Computed properties of InAl3C3 (P-6m2)

InAl3C3 was modelled from InGa3C3 (P-6m2; itself a randomly generated crystal) by replacing Ga by Al.

Method
Structure relaxed by PBEsol in the program VASP. Relaxed separately: the machine-learned potential PET-MAD-S 1.6.

Computing times, on virtual CPUs of a shared server
Method | k-points | One run
PBEsol (VASP) | 14×14×4 | 98 s on 1 CPU
PET-MAD-S 1.6 | n/a | under 1 s on 1 CPU
One run is the wall time to compute the 7-atom cell from scratch, at fixed geometry with those k-points, plus any analysis of its bands, orbitals and charges, which differs between methods.

The density of states is a broadened average over interpolated bands, and can be 20% or more from the value at the Fermi level itself. The formation energy's elemental references include diamond-cubic C.

Structure
The crystal is hexagonal (P-6m2). Its primitive cell in POSCAR format:
InAl3C3
1.0
3.4037 0 0
-1.7019 2.9477 0
0 0 9.4326
C Al In
3 3 1
Direct
0.6667 0.3333 0.7218
0.3333 0.6667 0
0.6667 0.3333 0.2782
0 0 0
0.3333 0.6667 0.2257
0.3333 0.6667 0.7743
0.6667 0.3333 0.5

Properties
Method | Formation energy (eV/atom) | Volume per atom (Å³) | Density of states at E_F (states/eV per atom)
PBEsol | 0.323 | 13.52 | 0.27
PET-MAD-S 1.6 | 0.202 | 13.70 | n/a

It has no band gap in PBEsol, and the states at the Fermi level are mainly C p.

Stability
At 0 K, PET-MAD-S 1.6 finds almost no stiffness against one strain. In PBEsol it is unstable against its elements.